Relaxed surfaces of Ta2O5 (Pmmn)

Miller indices refer to the conventional cell with roughly a = 3.8 Å, b = 13.0 Å, c = 3.9 Å. A slab's termination, or an adsorbate's site, needn't be the most stable one. Unless it was free, the lattice is the bulk crystal's, which may come from another functional.

A (110) slab (30 O and 12 Ta atoms), relaxed in r2SCAN:
42
Lattice="3.8763 0 0 0 13.5577 0 0 0 24.5767" pbc="T T F"
O 3.87 0.037 7.528
O 0.006 6.816 7.528
O 1.943 2.044 7.673
O 1.933 8.823 7.673
Ta 0.04 1.903 8.102
Ta 3.836 8.682 8.102
O 3.875 3.864 8.434
O 0.001 10.642 8.434
Ta 0.01 5.63 9.017
Ta 3.867 12.408 9.017
O 1.942 5.742 9.208
O 1.935 12.521 9.208
O 0.026 1.281 9.819
O 3.85 8.06 9.819
O 0.003 5.728 11.092
O 3.873 12.506 11.092
O 1.974 0.971 11.736
O 1.902 7.749 11.736
Ta 0.113 1.002 11.835
Ta 3.764 7.781 11.835
O 0.025 2.847 12.288
O 3.851 9.625 12.288
Ta 0.113 4.691 12.742
Ta 3.764 11.47 12.742
O 1.974 4.723 12.841
O 1.902 11.501 12.841
O 3.873 6.744 13.485
O 0.003 13.523 13.485
O 0.026 4.412 14.758
O 3.85 11.191 14.758
O 1.935 6.73 15.369
O 1.942 13.509 15.369
Ta 0.01 0.064 15.559
Ta 3.867 6.842 15.559
O 3.875 1.83 16.143
O 0.001 8.608 16.143
Ta 0.04 3.79 16.475
Ta 3.836 10.569 16.475
O 1.943 3.649 16.904
O 1.933 10.428 16.904
O 3.87 5.656 17.049
O 0.006 12.435 17.049

A (010) slab (10 O and 4 Ta atoms), relaxed in r2SCAN:
14
Lattice="3.8366 0 0 0 3.8763 0 0 0 26.2167" pbc="T T F"
O 0.959 1.932 7.642
O 2.877 3.864 7.614
Ta 0.959 0.015 7.984
O 0.959 0.016 9.86
Ta 0.959 0.117 11.756
O 0.959 1.974 11.794
O 2.877 0.01 12.274
O 0.959 3.866 13.943
O 2.877 1.903 14.423
Ta 2.877 3.759 14.46
O 2.877 3.86 16.356
Ta 2.877 3.861 18.233
O 0.959 0.013 18.603
O 2.877 1.944 18.575

A (100) slab (30 O and 12 Ta atoms), relaxed in r2SCAN with the first 14 atoms held:
42
Lattice="3.8763 0 0 0 13.0035 0 0 0 24.4914" pbc="T T F"
O 0.011 0.843 11.287
O 0.011 5.658 11.287
O 1.901 7.812 11.287
Ta 3.761 7.855 11.287
O 3.852 9.753 11.287
O 1.901 11.693 11.287
Ta 3.761 11.65 11.287
O 1.975 1.311 13.205
Ta 0.116 1.353 13.205
O 0.024 3.251 13.205
Ta 0.116 5.148 13.205
O 1.975 5.191 13.205
O 3.866 7.345 13.205
O 3.866 12.16 13.205
O 1.981 7.804 7.005
O 1.981 11.702 7.005
O 0.056 0.673 7.489
O 0.056 5.829 7.489
Ta 3.849 7.801 7.49
O 0.063 9.753 7.459
Ta 3.849 11.705 7.49
O 0.039 3.251 9.178
Ta 0.068 1.36 9.266
Ta 0.068 5.142 9.266
O 3.862 7.536 9.326
O 3.862 11.97 9.326
O 1.977 1.238 9.399
O 1.977 5.263 9.399
O 1.9 7.74 15.093
O 1.9 11.765 15.093
O 0.014 1.034 15.165
O 0.014 5.468 15.165
Ta 3.808 7.861 15.225
Ta 3.808 11.644 15.225
O 3.837 9.753 15.314
Ta 0.027 1.299 17.002
O 3.814 3.251 17.033
Ta 0.027 5.203 17.002
O 3.82 7.175 17.003
O 3.82 12.331 17.003
O 1.896 1.302 17.487
O 1.896 5.2 17.487
